Relaxed structures: C2/m Sr2Ru3O10(10-1) on Fm-3m Pd(100)

1 cell of Sr2Ru3O10(10-1) on 8 of Pd(100), with [010] along [011]; the film is strained by −0.3% and −3.1% in the plane and +0.5% along its normal. The learned potential PET-MAD placed the film on the substrate, for up to three pairs of terminations. DFT then relaxed up to 6 Å on each side of the interface, with the rest of the substrate held and the rest of the film rigid, and the same atoms of each slab alone.

The interface (40 O, 48 Pd, 12 Ru and 8 Sr atoms), relaxed in r2SCAN+rVV10:
108
Lattice="5.5115 0 0 0 11.023 0 0 0 36" pbc="T T F"
Pd 1.38 1.379 6.579
Pd 4.136 1.379 6.579
Pd 1.38 4.134 6.579
Pd 4.136 4.134 6.579
Pd 1.38 6.89 6.579
Pd 4.136 6.89 6.579
Pd 1.38 9.646 6.579
Pd 4.136 9.646 6.579
Pd 0.001 0 8.499
Pd 2.757 0 8.499
Pd 0.001 2.756 8.499
Pd 2.757 2.756 8.499
Pd 0.001 5.512 8.499
Pd 2.757 5.512 8.499
Pd 0.001 8.267 8.499
Pd 2.757 8.267 8.499
Pd 1.379 1.379 10.43
Pd 4.135 1.379 10.43
Pd 1.379 4.135 10.43
Pd 4.135 4.135 10.43
Pd 1.379 6.891 10.43
Pd 4.135 6.891 10.43
Pd 1.379 9.646 10.43
Pd 4.135 9.646 10.43
Pd 0.018 2.795 12.352
Pd 2.772 2.788 12.351
Pd 0.03 5.51 12.4
Pd 2.779 5.508 12.388
Pd 2.739 8.229 12.366
Pd 5.494 8.229 12.378
Pd 2.739 11.018 12.356
Pd 5.487 11.017 12.359
Pd 1.358 1.432 14.246
Pd 4.111 1.439 14.251
Pd 1.333 9.609 14.255
Pd 4.072 9.573 14.278
Pd 1.476 4.141 14.383
Pd 4.211 4.139 14.376
Pd 4.126 6.84 14.377
Pd 1.398 6.85 14.386
Pd 2.708 0.09 16.082
Pd 5.456 0.062 16.065
Pd 5.369 8.236 16.252
Pd 0.12 2.733 16.371
Pd 2.867 2.763 16.371
Pd 0.06 5.521 16.415
Pd 2.662 8.28 16.417
Pd 2.828 5.569 16.477
O 2.571 10.213 17.806
O 0.923 8.244 17.936
O 5.229 10.68 17.919
O 0.331 2.684 18.418
O 3.118 2.396 18.474
O 0.366 5.187 18.458
Ru 4.342 3.913 18.601
O 3.056 5.44 18.573
Ru 1.874 3.901 18.668
Ru 1.093 9.972 18.937
Sr 4.603 7.159 19.358
Sr 3.755 0.272 19.796
O 1.248 0.488 19.918
O 2.335 9.087 20.072
O 5.178 9.34 20.106
O 4.7 4.155 20.498
O 1.96 3.689 20.695
O 0.863 7.325 21.503
O 3.82 1.837 21.605
O 3.714 7.629 21.613
Ru 3.477 3.575 21.889
Ru 2.182 8.744 21.944
Ru 5.211 8.813 21.995
Sr 0.863 1.589 22.096
O 3.668 9.983 22.313
Sr 0.745 5.115 22.43
O 0.962 10.181 22.376
O 3.588 5.261 22.548
O 2.213 3.25 23.345
O 4.966 3.247 23.344
O 2.214 8.259 23.834
O 4.968 8.266 23.833
O 3.59 1.161 24.45
O 0.836 1.408 24.562
O 0.828 6.151 24.632
Sr 3.588 6.101 24.847
Ru 2.33 2.457 25.148
Ru 0.834 7.921 25.117
Ru 4.849 2.453 25.15
Sr 3.586 9.902 25.228
O 0.832 3.561 25.683
O 0.842 9.66 25.7
O 3.594 3.805 25.753
O 2.243 7.565 26.435
O 4.929 7.58 26.433
O 2.224 1.609 26.848
O 4.953 1.598 26.837
O 3.592 10.692 27.68
Sr 0.824 10.675 27.92
Sr 0.818 3.209 28.212
O 3.583 5.9 28.187
Ru 2.12 7.118 28.249
Ru 5.038 7.122 28.244
O 0.825 5.696 28.3
Ru 3.575 1.355 28.386
O 3.61 3.123 28.376
O 3.579 8.194 28.824
O 0.825 8.388 28.899
O 2.154 1.178 29.428
O 5.004 1.163 29.418

The strained slab of C2/m Sr2Ru3O10(10-1) alone (40 O, 12 Ru and 8 Sr atoms), relaxed in r2SCAN+rVV10:
60
Lattice="5.5115 0 0 0 11.023 0 0 0 25.6" pbc="T T F"
O 4.901 10.414 6.878
O 2.209 10.261 7.059
O 0.811 3.598 7.266
O 3.566 3.159 7.608
O 3.564 5.682 7.986
O 0.77 8.377 8.004
Ru 0.701 10.16 7.994
Ru 2.186 4.395 8.242
Ru 4.947 4.399 8.239
Sr 3.466 8.241 8.263
Sr 3.491 0.862 8.433
O 0.815 5.731 8.519
O 0.834 0.876 8.649
O 5.006 9.927 9.534
O 2.178 9.92 9.578
O 2.1 3.835 9.971
O 5.034 3.841 9.97
O 3.565 1.798 10.683
O 0.847 7.709 10.656
O 3.584 7.959 10.708
Sr 0.808 1.578 11.146
Ru 3.571 3.506 11.322
Ru 5.101 9.046 11.275
Ru 2.079 9.053 11.269
Sr 0.813 5.403 11.477
O 3.563 5.316 11.633
O 3.584 10.112 11.839
O 0.832 10.348 11.964
O 2.193 3.22 12.571
O 4.947 3.217 12.57
O 2.195 8.229 13.06
O 4.949 8.236 13.06
O 3.571 1.131 13.676
O 0.817 1.378 13.788
O 0.808 6.121 13.858
Sr 3.569 6.071 14.073
Ru 0.814 7.891 14.343
Ru 2.311 2.427 14.374
Ru 4.83 2.423 14.376
Sr 3.566 9.872 14.455
O 0.813 3.531 14.909
O 0.823 9.63 14.926
O 3.575 3.775 14.979
O 2.224 7.535 15.661
O 4.91 7.55 15.659
O 2.204 1.579 16.074
O 4.934 1.568 16.063
O 3.573 10.662 16.906
Sr 0.805 10.646 17.147
Sr 0.799 3.179 17.438
O 3.564 5.87 17.413
O 0.805 5.666 17.526
Ru 2.1 7.088 17.476
Ru 5.018 7.091 17.471
Ru 3.555 1.325 17.612
O 3.591 3.093 17.603
O 3.56 8.164 18.05
O 0.806 8.358 18.125
O 4.985 1.133 18.645
O 2.135 1.148 18.654

The interface (40 O, 48 Pd, 12 Ru and 8 Sr atoms), relaxed in r2SCAN+rVV10:
108
Lattice="5.5115 0 0 0 11.023 0 0 0 38.4" pbc="T T F"
Pd 1.38 1.379 7.676
Pd 4.136 1.379 7.676
Pd 1.38 4.134 7.676
Pd 4.136 4.134 7.676
Pd 1.38 6.89 7.676
Pd 4.136 6.89 7.676
Pd 1.38 9.646 7.676
Pd 4.136 9.646 7.676
Pd 0.001 0 9.595
Pd 2.757 0 9.595
Pd 0.001 2.756 9.595
Pd 2.757 2.756 9.595
Pd 0.001 5.512 9.595
Pd 2.757 5.512 9.595
Pd 0.001 8.267 9.595
Pd 2.757 8.267 9.595
Pd 1.379 1.379 11.527
Pd 4.135 1.379 11.527
Pd 1.379 4.135 11.527
Pd 4.135 4.135 11.527
Pd 1.379 6.891 11.527
Pd 4.135 6.891 11.527
Pd 1.379 9.646 11.527
Pd 4.135 9.646 11.527
Pd 0.009 0.006 13.469
Pd 2.767 0.012 13.458
Pd 0.003 2.746 13.467
Pd 2.762 2.752 13.464
Pd 2.749 5.506 13.462
Pd 5.503 5.507 13.462
Pd 2.755 8.272 13.451
Pd 5.507 8.276 13.462
Pd 1.416 1.39 15.433
Pd 4.162 1.369 15.443
Pd 1.354 4.109 15.4
Pd 4.117 4.115 15.404
Pd 1.364 6.893 15.38
Pd 4.128 6.894 15.403
Pd 1.402 9.664 15.385
Pd 4.099 9.66 15.415
Pd 2.763 5.5 17.315
Pd 0.009 8.258 17.314
Pd 0.043 11.022 17.349
Pd 5.51 2.697 17.432
Pd 5.357 5.509 17.363
Pd 2.783 8.242 17.38
Pd 2.811 0.043 17.477
Pd 2.775 2.755 17.457
O 1.306 5.294 18.638
O 0.35 9.675 18.932
O 2.503 7.979 19.376
O 2.634 0.249 19.531
O 0.078 2.789 19.48
O 2.806 3.109 19.475
Ru 2.055 9.607 20.014
Ru 4.329 4.121 20.161
Ru 1.314 4.201 20.194
Sr 4.774 7.635 20.313
Sr 4.936 0.525 20.527
O 2.857 5.284 20.724
O 0.018 5.433 20.904
O 0.882 9.593 21.427
O 3.548 9.594 21.369
O 3.954 3.192 21.817
O 1.289 3.329 21.954
O 2.375 7.382 22.57
O 5.122 7.641 22.692
O 5.338 1.315 22.795
Sr 2.486 1.309 23.199
Ru 5.304 3.131 23.192
Ru 1.131 8.701 23.247
Ru 3.615 8.731 23.214
Sr 2.559 5.011 23.343
O 5.205 4.904 23.613
O 5.124 9.786 23.739
O 2.36 10.027 23.882
O 1.103 2.879 24.515
O 3.861 2.882 24.516
O 1.105 7.899 25.005
O 3.863 7.891 25.005
O 5.282 0.727 25.593
O 2.521 0.961 25.728
O 2.446 5.819 25.844
Ru 4.028 2.042 26.236
Sr 5.191 5.684 26.152
Ru 1.031 2.016 26.283
Ru 2.471 7.592 26.29
Sr 5.226 9.474 26.393
O 2.531 3.071 26.848
O 2.514 9.363 26.824
O 5.276 3.352 26.926
O 0.949 7.4 27.57
O 3.779 7.255 27.688
O 3.927 1.175 28.013
O 1.034 1.166 28.053
O 2.252 5.249 28.438
O 5.148 5.3 28.901
Sr 2.463 10.109 29.135
Ru 1.152 6.521 29.238
O 5.426 10.172 29.308
Ru 5.141 0.91 29.397
Sr 2.487 2.991 29.366
Ru 3.662 6.373 29.421
O 2.347 7.793 29.972
O 5.124 7.316 30.103
O 3.579 0.912 30.385
O 0.447 2.052 30.431
O 3.052 5.37 30.758

The strained slab of C2/m Sr2Ru3O10(10-1) alone (40 O, 12 Ru and 8 Sr atoms), relaxed in r2SCAN+rVV10:
60
Lattice="5.5115 0 0 0 11.023 0 0 0 25.6" pbc="T T F"
O 0.429 5.419 6.826
O 3.155 8.745 7.076
O 0.833 10.039 7.147
O 5.195 3.023 7.589
O 2.459 3.419 7.557
Sr 5.191 7.781 8.127
Ru 1.025 4.421 8.164
Ru 2.366 9.838 8.154
O 2.603 0.58 8.406
Sr 5.195 0.706 8.426
Ru 4.025 4.275 8.352
O 2.517 5.49 8.695
O 5.121 5.562 9.136
O 1.151 9.36 9.444
O 3.8 9.532 9.491
O 1.058 3.561 9.915
O 3.746 3.389 10.014
O 5.297 1.423 10.732
O 2.599 7.343 10.683
O 5.341 7.641 10.737
Sr 2.487 1.329 11.151
Ru 5.252 3.212 11.27
Ru 1.337 8.661 11.308
Ru 3.845 8.726 11.259
Sr 2.466 5.046 11.471
O 5.206 4.974 11.774
O 5.319 9.778 11.81
O 2.532 10.029 11.861
O 1.121 2.883 12.568
O 3.879 2.886 12.569
O 1.123 7.903 13.058
O 3.88 7.896 13.058
O 5.3 0.732 13.646
O 2.538 0.966 13.781
O 2.463 5.823 13.897
Sr 5.208 5.688 14.205
Ru 1.049 2.021 14.336
Ru 4.046 2.046 14.29
Ru 2.489 7.597 14.343
Sr 5.244 9.479 14.446
O 2.549 3.075 14.901
O 2.531 9.367 14.877
O 5.293 3.356 14.979
O 0.967 7.404 15.623
O 3.796 7.26 15.741
O 1.052 1.17 16.106
O 3.945 1.18 16.066
O 2.27 5.253 16.491
O 5.165 5.305 16.954
Sr 2.481 10.114 17.188
Ru 1.169 6.526 17.291
Ru 5.158 0.915 17.45
Sr 2.505 2.995 17.419
O 5.444 10.177 17.361
Ru 3.68 6.378 17.474
O 2.364 7.798 18.025
O 5.142 7.32 18.156
O 3.597 0.917 18.438
O 0.465 2.057 18.484
O 3.069 5.375 18.811
